Relaxed structures from a DFT study of W substituting for Al at the Σ5 (310)[001] symmetric tilt grain boundary in CsCl-type IrAl

They can include metastable forms and reference structures, such as a clean host or a free molecule. Learned potentials proposed many of the starting structures, and made any amorphous part.

A periodic cell (Al77Ir78W), relaxed in r2SCAN with the first 24 atoms held:
156
Lattice="8.9808 0 0 0 9.4666 0 0 0 25.6128" pbc="T T T"
Al 1.497 4.186 0
Al 4.49 4.186 0
Al 7.484 4.186 0
Ir 0 9.082 0
Ir 2.994 9.082 0
Ir 5.987 9.082 0
Al 1.497 1.358 1.299
Al 4.49 1.358 1.299
Al 7.484 1.358 1.299
Ir 0 6.044 1.29
Ir 2.994 6.044 1.29
Ir 5.987 6.044 1.29
Al 1.497 7.976 1.957
Al 4.49 7.976 1.957
Al 7.484 7.976 1.957
Al 1.497 7.976 23.656
Al 4.49 7.976 23.656
Al 7.484 7.976 23.656
Al 1.497 1.358 24.313
Al 4.49 1.358 24.313
Al 7.484 1.358 24.313
Ir 0 6.044 24.323
Ir 2.994 6.044 24.323
Ir 5.987 6.044 24.323
Ir 0.003 3.263 2.096
Ir 2.994 3.263 2.096
Ir 5.989 3.26 2.093
Ir 0.001 0.395 3.083
Ir 2.994 0.395 3.084
Ir 5.987 0.394 3.082
Al 1.497 5.179 3.085
Al 4.493 5.178 3.084
Al 7.483 5.178 3.084
Al 1.498 2.358 3.999
Al 4.492 2.358 3.998
Al 7.484 2.358 3.998
Ir 0.001 7.09 4.048
Ir 2.993 7.09 4.048
Ir 5.987 7.09 4.047
Ir 0 4.242 4.997
Ir 2.994 4.242 4.997
Ir 5.987 4.241 4.994
Al 1.497 8.958 4.981
Al 4.491 8.958 4.981
Al 7.484 8.958 4.981
Ir 0.001 1.407 5.907
Ir 2.994 1.407 5.907
Ir 5.988 1.406 5.906
Al 1.497 6.156 5.914
Al 4.492 6.157 5.91
Al 7.483 6.157 5.91
Al 1.497 3.304 6.89
Al 4.491 3.301 6.889
Al 7.485 3.301 6.889
Ir 0.001 8.056 6.896
Ir 2.993 8.056 6.896
Ir 5.988 8.057 6.896
Al 1.497 0.502 7.825
Al 4.488 0.5 7.829
Al 7.488 0.499 7.829
Ir 3.002 5.225 7.807
Ir 5.988 5.219 7.807
Ir 8.973 5.225 7.808
Ir 2.996 2.364 8.76
Ir 5.988 2.368 8.755
Ir 8.98 2.364 8.761
Al 1.497 7.107 8.799
Al 4.504 7.117 8.792
Al 7.471 7.117 8.792
Al 1.497 4.263 9.689
Al 4.499 4.272 9.715
Al 7.476 4.272 9.716
Ir 0.014 9.05 9.733
Ir 2.981 9.05 9.733
Ir 5.988 9.071 9.73
Ir 3 6.157 10.668
Ir 5.986 6.206 10.709
Ir 8.973 6.158 10.668
Al 1.498 1.476 10.864
Al 4.484 1.483 10.858
Al 7.492 1.483 10.858
Ir 0.019 3.442 11.51
Ir 2.975 3.443 11.51
Ir 5.987 3.412 11.512
Al 4.483 8.109 11.505
Al 7.493 8.109 11.505
Al 1.498 8.04 11.575
Ir 3.012 0.438 12.807
Ir 5.992 0.378 12.807
Ir 8.97 0.441 12.808
Al 7.484 5.249 12.807
Al 4.493 5.25 12.808
W 1.497 5.532 12.806
Al 1.499 8.041 14.039
Ir 0.02 3.445 14.106
Ir 2.977 3.446 14.105
Ir 5.989 3.417 14.104
Al 4.483 8.111 14.111
Al 7.495 8.111 14.111
Al 1.499 1.479 14.748
Al 4.485 1.486 14.755
Al 7.493 1.486 14.755
Ir 3.002 6.162 14.946
Ir 5.989 6.21 14.907
Ir 8.975 6.161 14.946
Al 1.498 4.266 15.926
Al 4.499 4.275 15.901
Al 7.478 4.275 15.901
Ir 0.015 9.054 15.882
Ir 2.981 9.055 15.881
Ir 5.989 9.075 15.885
Al 1.498 7.109 16.815
Al 4.505 7.119 16.822
Al 7.472 7.119 16.822
Ir 0 2.367 16.854
Ir 2.997 2.367 16.854
Ir 5.988 2.371 16.859
Al 1.498 0.505 17.789
Al 4.488 0.502 17.785
Al 7.489 0.502 17.786
Ir 3.003 5.228 17.807
Ir 5.989 5.222 17.808
Ir 8.974 5.228 17.807
Al 1.498 3.306 18.724
Al 4.491 3.303 18.725
Al 7.485 3.303 18.725
Ir 0.002 8.058 18.718
Ir 2.993 8.058 18.718
Ir 5.988 8.059 18.717
Ir 0.001 1.408 19.707
Ir 2.994 1.408 19.707
Ir 5.988 1.407 19.708
Al 1.498 6.156 19.699
Al 4.492 6.158 19.704
Al 7.483 6.158 19.704
Ir 0 4.243 20.617
Ir 2.994 4.243 20.616
Ir 5.987 4.242 20.62
Al 1.497 8.959 20.632
Al 4.491 8.959 20.631
Al 7.484 8.959 20.631
Al 1.497 2.359 21.614
Al 4.492 2.359 21.615
Al 7.483 2.359 21.615
Ir 0.001 7.09 21.565
Ir 2.993 7.09 21.565
Ir 5.987 7.09 21.566
Ir 0 0.394 22.529
Ir 2.993 0.394 22.529
Ir 5.987 0.393 22.53
Al 1.497 5.179 22.528
Al 4.492 5.178 22.529
Al 7.482 5.178 22.529
Ir 0.001 3.262 23.517
Ir 2.993 3.262 23.517
Ir 5.987 3.259 23.52

A periodic cell (Al77Ir78W), relaxed in r2SCAN with the first 24 atoms held:
156
Lattice="8.9808 0 0 0 9.4666 0 0 0 25.6128" pbc="T T T"
Al 1.497 4.186 0
Al 4.49 4.186 0
Al 7.484 4.186 0
Ir 0 9.082 0
Ir 2.994 9.082 0
Ir 5.987 9.082 0
Al 1.497 1.358 1.299
Al 4.49 1.358 1.299
Al 7.484 1.358 1.299
Ir 0 6.044 1.29
Ir 2.994 6.044 1.29
Ir 5.987 6.044 1.29
Al 1.497 7.976 1.957
Al 4.49 7.976 1.957
Al 7.484 7.976 1.957
Al 1.497 7.976 23.656
Al 4.49 7.976 23.656
Al 7.484 7.976 23.656
Al 1.497 1.358 24.313
Al 4.49 1.358 24.313
Al 7.484 1.358 24.313
Ir 0 6.044 24.323
Ir 2.994 6.044 24.323
Ir 5.987 6.044 24.323
Ir 0.003 3.261 2.086
Ir 2.994 3.261 2.087
Ir 5.989 3.26 2.086
Ir 0.001 0.396 3.077
Ir 2.993 0.396 3.078
Ir 5.987 0.394 3.075
Al 1.497 5.178 3.078
Al 4.491 5.176 3.078
Al 7.484 5.176 3.078
Al 1.497 2.361 3.989
Al 4.492 2.363 3.986
Al 7.484 2.362 3.986
Ir 0 7.087 4.03
Ir 2.993 7.087 4.03
Ir 5.987 7.088 4.034
Ir 0 4.241 4.986
Ir 2.993 4.241 4.986
Ir 5.987 4.242 4.984
Al 1.497 8.951 4.971
Al 4.49 8.952 4.97
Al 7.484 8.952 4.969
Ir 2.996 1.414 5.892
Ir 5.987 1.409 5.886
Ir 8.978 1.413 5.892
Al 1.496 6.155 5.9
Al 4.49 6.156 5.898
Al 7.484 6.156 5.897
Al 1.497 3.307 6.886
Al 4.495 3.309 6.879
Al 7.479 3.309 6.879
Ir 2.998 8.037 6.858
Ir 5.987 8.047 6.87
Ir 8.976 8.037 6.857
Al 1.497 0.501 7.776
Al 4.494 0.505 7.792
Al 7.48 0.505 7.791
Ir 2.997 5.219 7.804
Ir 5.987 5.228 7.8
Ir 8.978 5.218 7.804
Ir 5.987 2.381 8.745
Ir 0.004 2.373 8.766
Ir 2.99 2.373 8.766
Al 1.496 7.107 8.788
Al 4.492 7.106 8.797
Al 7.481 7.106 8.797
Ir 0.007 9.066 9.642
Ir 2.985 9.066 9.643
Al 1.496 4.337 9.705
Al 4.506 4.317 9.715
Al 7.467 4.317 9.715
Ir 5.987 9.068 9.679
Ir 2.999 6.241 10.734
Ir 5.985 6.239 10.733
Ir 8.97 6.242 10.735
W 1.496 1.507 10.948
Al 4.505 1.462 10.869
Al 7.469 1.463 10.868
Ir 0.001 3.436 11.514
Ir 2.991 3.435 11.512
Ir 5.986 3.429 11.512
Al 1.496 8.15 11.507
Al 4.479 8.183 11.509
Al 7.496 8.183 11.509
Al 1.499 5.308 12.829
Al 4.512 5.315 12.836
Al 7.465 5.315 12.836
Ir 5.991 0.421 12.896
Ir 0.06 0.484 12.948
Ir 2.944 0.48 12.947
Ir 3.003 3.441 14.113
Ir 5.989 3.433 14.116
Ir 8.975 3.442 14.113
Al 1.499 8.14 14.144
Al 4.491 8.131 14.131
Al 7.488 8.132 14.131
Al 4.5 1.509 14.826
Al 7.479 1.509 14.826
Al 1.5 1.518 14.865
Ir 0 6.227 14.916
Ir 2.997 6.227 14.916
Ir 5.989 6.225 14.922
Al 1.499 4.308 15.901
Al 4.495 4.308 15.907
Al 7.483 4.307 15.907
Ir 3.004 9.072 15.946
Ir 5.989 9.075 15.937
Ir 8.975 9.072 15.947
Al 1.498 7.115 16.829
Al 4.49 7.113 16.83
Al 7.487 7.113 16.83
Ir 0.001 2.393 16.884
Ir 2.997 2.393 16.884
Ir 5.989 2.39 16.886
Al 1.498 0.515 17.821
Al 4.493 0.517 17.821
Al 7.485 0.517 17.821
Ir 0.003 5.231 17.819
Ir 2.994 5.231 17.819
Ir 5.989 5.233 17.82
Al 1.498 3.32 18.745
Al 4.493 3.321 18.747
Al 7.484 3.321 18.747
Ir 0.001 8.061 18.74
Ir 2.995 8.061 18.74
Ir 5.988 8.063 18.734
Ir 0.001 1.419 19.728
Ir 2.994 1.419 19.728
Ir 5.988 1.417 19.73
Al 1.498 6.165 19.713
Al 4.491 6.165 19.712
Al 7.486 6.165 19.712
Ir 0.001 4.25 20.634
Ir 2.994 4.25 20.634
Ir 5.988 4.25 20.634
Al 1.497 8.96 20.643
Al 4.491 8.961 20.642
Al 7.485 8.961 20.643
Al 1.498 2.366 21.628
Al 4.491 2.366 21.629
Al 7.484 2.366 21.629
Ir 0 7.094 21.576
Ir 2.994 7.094 21.576
Ir 5.988 7.094 21.574
Ir 0 0.397 22.539
Ir 2.994 0.396 22.538
Ir 5.987 0.395 22.539
Al 1.497 5.182 22.536
Al 4.491 5.181 22.536
Al 7.484 5.181 22.536
Ir 0.001 3.262 23.528
Ir 2.993 3.262 23.528
Ir 5.987 3.261 23.528

A periodic cell (Al77Ir78W), relaxed in r2SCAN with the first 24 atoms held:
156
Lattice="8.9808 0 0 0 9.4666 0 0 0 25.6128" pbc="T T T"
Al 1.497 4.186 0
Al 4.49 4.186 0
Al 7.484 4.186 0
Ir 0 9.082 0
Ir 2.994 9.082 0
Ir 5.987 9.082 0
Al 1.497 1.358 1.299
Al 4.49 1.358 1.299
Al 7.484 1.358 1.299
Ir 0 6.044 1.29
Ir 2.994 6.044 1.29
Ir 5.987 6.044 1.29
Al 1.497 7.976 1.957
Al 4.49 7.976 1.957
Al 7.484 7.976 1.957
Al 1.497 7.976 23.656
Al 4.49 7.976 23.656
Al 7.484 7.976 23.656
Al 1.497 1.358 24.313
Al 4.49 1.358 24.313
Al 7.484 1.358 24.313
Ir 0 6.044 24.323
Ir 2.994 6.044 24.323
Ir 5.987 6.044 24.323
Ir 0.002 3.26 2.092
Ir 2.996 3.26 2.092
Ir 5.989 3.259 2.09
Ir 0.001 0.393 3.083
Ir 2.993 0.394 3.083
Ir 5.987 0.392 3.077
Al 1.497 5.172 3.078
Al 4.491 5.174 3.076
Al 7.484 5.174 3.076
Al 1.497 2.356 3.992
Al 4.489 2.356 3.989
Al 7.486 2.356 3.989
Ir 0.002 7.083 4.036
Ir 2.992 7.084 4.036
Ir 5.987 7.083 4.033
Ir 2.995 4.238 4.991
Ir 5.987 4.236 4.986
Ir 8.98 4.238 4.992
Al 4.49 8.949 4.969
Al 7.484 8.949 4.969
Al 1.497 8.95 4.974
Ir -0.001 1.404 5.906
Ir 2.994 1.404 5.906
Ir 5.987 1.404 5.889
Al 1.497 6.149 5.901
Al 4.493 6.153 5.893
Al 7.481 6.153 5.893
Al 1.497 3.301 6.879
Al 4.494 3.3 6.88
Al 7.48 3.3 6.88
Ir -0.001 8.035 6.874
Ir 2.994 8.034 6.874
Ir 5.987 8.038 6.868
Al 1.497 0.492 7.804
Al 4.496 0.485 7.791
Al 7.478 0.485 7.791
Ir 2.995 5.217 7.817
Ir 5.987 5.223 7.799
Ir 8.978 5.218 7.817
Ir 5.987 2.363 8.742
Ir 2.996 2.377 8.77
Ir 8.978 2.376 8.769
Al 1.497 7.123 8.802
Al 4.494 7.11 8.803
Al 7.477 7.11 8.803
Al 4.528 4.312 9.717
Al 7.445 4.312 9.718
Ir 2.999 9.07 9.688
Ir 5.987 9.061 9.674
Ir 8.974 9.071 9.689
W 1.495 4.276 9.854
Ir 5.984 6.245 10.743
Ir 2.997 6.242 10.756
Ir 8.972 6.243 10.752
Al 1.498 1.429 10.906
Al 4.526 1.437 10.859
Al 7.448 1.437 10.858
Ir 3.062 3.37 11.534
Ir 5.987 3.405 11.509
Ir 8.911 3.37 11.535
Al 1.496 8.182 11.529
Al 4.509 8.194 11.533
Al 7.466 8.193 11.533
Al 4.512 5.29 12.845
Al 7.467 5.291 12.845
Ir 0 0.434 12.912
Ir 3.001 0.435 12.912
Ir 5.991 0.436 12.923
Al 1.499 5.31 12.873
Ir 0.011 3.44 14.115
Ir 2.987 3.441 14.115
Ir 5.99 3.431 14.117
Al 1.5 8.136 14.135
Al 4.492 8.129 14.134
Al 7.487 8.129 14.134
Al 1.5 1.508 14.817
Al 4.492 1.512 14.818
Al 7.488 1.511 14.818
Ir 0.003 6.229 14.924
Ir 2.996 6.229 14.924
Ir 5.99 6.225 14.919
Al 1.499 4.316 15.922
Al 4.494 4.306 15.904
Al 7.486 4.307 15.904
Ir 0.002 9.08 15.931
Ir 2.997 9.08 15.932
Ir 5.99 9.078 15.931
Al 1.499 7.118 16.829
Al 4.493 7.117 16.828
Al 7.485 7.117 16.828
Ir 0.005 2.395 16.878
Ir 2.994 2.395 16.878
Ir 5.989 2.393 16.88
Al 1.499 0.521 17.816
Al 4.493 0.522 17.815
Al 7.486 0.522 17.815
Ir 0 5.235 17.82
Ir 2.997 5.235 17.82
Ir 5.989 5.234 17.817
Al 1.498 3.321 18.745
Al 4.492 3.321 18.743
Al 7.486 3.321 18.743
Ir 0.001 8.066 18.732
Ir 2.995 8.066 18.732
Ir 5.989 8.066 18.732
Ir 0.001 1.419 19.725
Ir 2.995 1.419 19.725
Ir 5.989 1.419 19.726
Al 1.498 6.167 19.71
Al 4.493 6.167 19.711
Al 7.484 6.167 19.711
Ir 0 4.251 20.633
Ir 2.995 4.251 20.633
Ir 5.988 4.251 20.632
Al 1.498 8.963 20.64
Al 4.492 8.963 20.64
Al 7.484 8.963 20.64
Al 1.498 2.367 21.627
Al 4.491 2.367 21.627
Al 7.485 2.367 21.627
Ir 0.001 7.095 21.573
Ir 2.994 7.095 21.573
Ir 5.988 7.095 21.573
Ir 0.001 0.397 22.537
Ir 2.994 0.397 22.536
Ir 5.987 0.397 22.537
Al 1.497 5.181 22.535
Al 4.491 5.181 22.535
Al 7.484 5.181 22.535
Ir 0 3.262 23.528
Ir 2.994 3.262 23.528
Ir 5.987 3.262 23.527

A periodic cell (Al77Ir78W), relaxed in r2SCAN with the first 24 atoms held:
156
Lattice="8.9808 0 0 0 9.4666 0 0 0 25.6128" pbc="T T T"
Al 1.497 4.186 0
Al 4.49 4.186 0
Al 7.484 4.186 0
Ir 0 9.082 0
Ir 2.994 9.082 0
Ir 5.987 9.082 0
Al 1.497 1.358 1.299
Al 4.49 1.358 1.299
Al 7.484 1.358 1.299
Ir 0 6.044 1.29
Ir 2.994 6.044 1.29
Ir 5.987 6.044 1.29
Al 1.497 7.976 1.957
Al 4.49 7.976 1.957
Al 7.484 7.976 1.957
Al 1.497 7.976 23.656
Al 4.49 7.976 23.656
Al 7.484 7.976 23.656
Al 1.497 1.358 24.313
Al 4.49 1.358 24.313
Al 7.484 1.358 24.313
Ir 0 6.044 24.323
Ir 2.994 6.044 24.323
Ir 5.987 6.044 24.323
Ir 0.002 3.263 2.091
Ir 2.994 3.263 2.091
Ir 5.988 3.263 2.086
Ir 0 0.397 3.076
Ir 2.994 0.397 3.076
Ir 5.987 0.397 3.075
Al 1.497 5.183 3.079
Al 4.49 5.182 3.079
Al 7.484 5.182 3.079
Al 1.497 2.366 3.987
Al 4.492 2.366 3.985
Al 7.483 2.366 3.985
Ir 0 7.094 4.041
Ir 2.994 7.094 4.042
Ir 5.987 7.093 4.041
Ir 0 4.251 4.988
Ir 2.994 4.251 4.988
Ir 5.987 4.251 4.984
Al 1.497 8.96 4.972
Al 4.491 8.96 4.971
Al 7.483 8.96 4.971
Ir 2.995 1.419 5.885
Ir 5.987 1.417 5.887
Ir 8.979 1.419 5.885
Al 1.496 6.164 5.909
Al 4.49 6.165 5.905
Al 7.485 6.165 5.905
Al 1.497 3.32 6.875
Al 4.493 3.317 6.871
Al 7.482 3.317 6.872
Ir 2.998 8.063 6.88
Ir 5.987 8.059 6.883
Ir 8.977 8.063 6.88
Al 1.497 0.521 7.78
Al 4.499 0.517 7.795
Al 7.476 0.517 7.795
Ir 3.001 5.228 7.811
Ir 5.987 5.231 7.801
Ir 8.974 5.228 7.812
Ir 2.997 2.385 8.733
Ir 5.987 2.387 8.74
Ir 8.978 2.385 8.733
Al 1.497 7.106 8.771
Al 4.495 7.117 8.798
Al 7.478 7.117 8.797
Al 1.496 4.293 9.712
Al 4.503 4.295 9.712
Al 7.471 4.295 9.712
Ir 0.027 9.077 9.67
Ir 2.967 9.078 9.67
Ir 5.987 9.074 9.695
Ir 0.004 6.227 10.715
Ir 2.987 6.226 10.714
Ir 5.986 6.228 10.719
Al 1.498 1.543 10.785
Al 4.497 1.512 10.807
Al 7.477 1.512 10.807
Ir 3.001 3.447 11.51
Ir 5.987 3.435 11.517
Ir 8.972 3.447 11.509
Al 4.488 8.173 11.499
Al 7.486 8.174 11.498
W 1.496 8.11 11.646
Ir 0 0.557 12.723
Ir 2.997 0.554 12.725
Ir 5.989 0.468 12.788
Al 4.501 5.277 12.826
Al 7.477 5.276 12.827
Al 1.499 5.306 12.852
Ir 2.999 3.418 14.103
Ir 5.989 3.413 14.104
Ir 8.979 3.418 14.103
Al 4.479 8.167 14.11
Al 7.501 8.168 14.11
Al 1.499 8.113 14.153
Al 1.498 1.478 14.773
Al 4.482 1.482 14.794
Al 7.496 1.482 14.793
Ir 3.017 6.203 14.924
Ir 5.99 6.225 14.886
Ir 8.963 6.203 14.923
Al 1.499 4.292 15.894
Al 4.497 4.294 15.896
Al 7.481 4.294 15.896
Ir 0.005 9.06 15.944
Ir 2.993 9.06 15.943
Ir 5.989 9.067 15.919
Al 1.498 7.099 16.825
Al 4.496 7.105 16.819
Al 7.482 7.105 16.819
Ir 0.003 2.372 16.868
Ir 2.994 2.372 16.868
Ir 5.989 2.376 16.868
Al 1.498 0.505 17.821
Al 4.494 0.505 17.814
Al 7.484 0.505 17.814
Ir 0.003 5.217 17.817
Ir 2.994 5.217 17.817
Ir 5.989 5.223 17.808
Al 1.498 3.306 18.733
Al 4.492 3.306 18.73
Al 7.485 3.306 18.73
Ir 0.001 8.045 18.746
Ir 2.995 8.045 18.746
Ir 5.989 8.051 18.735
Ir 0.001 1.409 19.725
Ir 2.995 1.409 19.725
Ir 5.988 1.408 19.724
Al 1.498 6.152 19.71
Al 4.492 6.154 19.707
Al 7.485 6.154 19.707
Ir 0 4.24 20.63
Ir 2.994 4.239 20.63
Ir 5.988 4.241 20.627
Al 1.497 8.952 20.641
Al 4.492 8.953 20.639
Al 7.484 8.953 20.64
Al 1.497 2.361 21.625
Al 4.492 2.361 21.624
Al 7.484 2.361 21.624
Ir 0 7.087 21.578
Ir 2.994 7.087 21.578
Ir 5.988 7.087 21.574
Ir 0 0.393 22.538
Ir 2.994 0.393 22.538
Ir 5.987 0.392 22.538
Al 1.497 5.176 22.533
Al 4.491 5.176 22.533
Al 7.484 5.176 22.533
Ir 0.001 3.26 23.527
Ir 2.994 3.26 23.527
Ir 5.988 3.259 23.526

A slab (Al77Ir78W), relaxed in r2SCAN with the first 24 atoms held:
156
Lattice="8.9808 0 0 0 9.4666 0 0 0 38.58" pbc="T T F"
Al 1.499 7.913 16.852
Al 4.492 7.913 16.852
Al 7.486 7.913 16.852
Al 1.499 1.309 17.515
Al 4.492 1.309 17.515
Al 7.486 1.309 17.515
Ir 0.002 5.98 17.542
Ir 2.995 5.98 17.542
Ir 5.989 5.98 17.542
Al 1.499 4.112 18.808
Al 4.492 4.112 18.808
Al 7.486 4.112 18.808
Ir 0.002 9.014 18.815
Ir 2.995 9.014 18.815
Ir 5.989 9.014 18.815
Al 1.499 1.297 20.113
Al 4.492 1.297 20.113
Al 7.486 1.297 20.113
Ir 0.002 5.979 20.097
Ir 2.995 5.979 20.097
Ir 5.989 5.979 20.097
Al 1.499 7.908 20.777
Al 4.492 7.908 20.777
Al 7.486 7.908 20.777
Al 1.501 5.066 6.491
Al 4.495 5.066 6.491
Al 7.488 5.066 6.491
Ir 0.005 3.242 7.345
Ir 2.999 3.242 7.345
Ir 5.993 3.242 7.345
Al 1.5 1.297 8.038
Al 4.494 1.297 8.038
Al 7.488 1.297 8.038
Ir 0.003 6.147 8.191
Ir 2.997 6.147 8.191
Ir 5.991 6.147 8.191
Al 1.5 4.261 9.11
Al 4.494 4.261 9.11
Al 7.488 4.261 9.11
Ir 0.002 8.996 9.115
Ir 2.995 8.996 9.115
Ir 5.989 8.996 9.115
Al 1.5 7.113 9.977
Al 4.493 7.113 9.977
Al 7.487 7.113 9.977
Ir 0.004 2.337 10.098
Ir 2.997 2.337 10.098
Ir 5.991 2.337 10.098
Al 1.5 0.414 10.931
Al 4.493 0.414 10.931
Al 7.487 0.414 10.931
Ir 0.003 5.187 11.027
Ir 2.997 5.187 11.027
Ir 5.99 5.187 11.028
Al 1.5 3.264 11.929
Al 4.493 3.264 11.929
Al 7.487 3.264 11.929
Ir 0.003 7.99 11.965
Ir 2.996 7.99 11.965
Ir 5.99 7.99 11.965
Ir 0.002 1.347 12.907
Ir 2.996 1.347 12.907
Ir 5.99 1.347 12.907
Al 1.499 6.108 12.904
Al 4.493 6.108 12.904
Al 7.487 6.108 12.904
Ir 0.003 4.191 13.833
Ir 2.996 4.191 13.834
Ir 5.99 4.191 13.834
Al 1.499 8.907 13.83
Al 4.493 8.907 13.831
Al 7.486 8.907 13.831
Al 1.499 2.3 14.8
Al 4.493 2.3 14.801
Al 7.487 2.3 14.801
Ir 0.002 7.036 14.796
Ir 2.996 7.036 14.796
Ir 5.989 7.036 14.796
Ir 0.002 0.339 15.743
Ir 2.996 0.339 15.743
Ir 5.989 0.339 15.743
Al 1.499 5.123 15.733
Al 4.492 5.124 15.734
Al 7.486 5.124 15.734
Ir 0.002 3.208 16.715
Ir 2.996 3.208 16.715
Ir 5.99 3.208 16.716
Ir 0.003 3.201 20.904
Ir 2.995 3.202 20.904
Ir 5.989 3.202 20.903
Ir 0.002 0.33 21.893
Ir 2.995 0.33 21.893
Ir 5.989 0.331 21.892
Al 1.499 5.121 21.894
Al 4.492 5.121 21.894
Al 7.486 5.121 21.894
Al 1.499 2.294 22.811
Al 4.492 2.296 22.809
Al 7.487 2.296 22.809
Ir 0.003 7.03 22.858
Ir 2.995 7.029 22.859
Ir 5.989 7.03 22.856
Ir 0.003 4.185 23.79
Ir 2.995 4.185 23.789
Ir 5.989 4.185 23.787
Al 1.499 8.892 23.81
Al 4.491 8.891 23.808
Al 7.487 8.891 23.808
Ir 0 1.347 24.717
Ir 2.997 1.347 24.717
Ir 5.989 1.346 24.713
Al 1.499 6.1 24.739
Al 4.493 6.099 24.735
Al 7.486 6.1 24.735
Al 1.499 3.264 25.675
Al 4.499 3.268 25.671
Al 7.481 3.268 25.671
Ir 0 7.985 25.717
Ir 2.997 7.984 25.716
Ir 5.989 7.986 25.707
Ir 0.001 5.146 26.614
Ir 2.998 5.146 26.614
Ir 5.99 5.154 26.609
Al 1.5 0.426 26.655
Al 4.497 0.426 26.657
Al 7.482 0.426 26.657
Ir 5.99 2.358 27.541
Ir 0.003 2.354 27.551
Ir 2.996 2.354 27.551
Al 1.5 7.046 27.661
Al 4.502 7.037 27.663
Al 7.478 7.036 27.663
Ir 0.003 8.984 28.523
Ir 2.997 8.984 28.523
Ir 5.99 8.969 28.51
Al 1.499 4.314 28.61
Al 4.496 4.302 28.605
Al 7.484 4.303 28.604
Al 4.527 1.43 29.481
Al 7.452 1.43 29.481
Ir 0.001 6.185 29.482
Ir 2.999 6.184 29.482
Ir 5.99 6.178 29.487
W 1.5 1.471 29.613
Ir 5.99 3.321 30.396
Ir 3.014 3.344 30.452
Ir 8.963 3.342 30.452
Al 1.5 7.914 30.606
Al 4.498 7.909 30.598
Al 7.482 7.909 30.599
Ir 3.023 0.435 31.312
Ir 5.99 0.406 31.275
Ir 8.957 0.434 31.311
Al 4.552 2.26 32.147
Al 7.428 2.26 32.147
Al 1.499 2.299 32.249
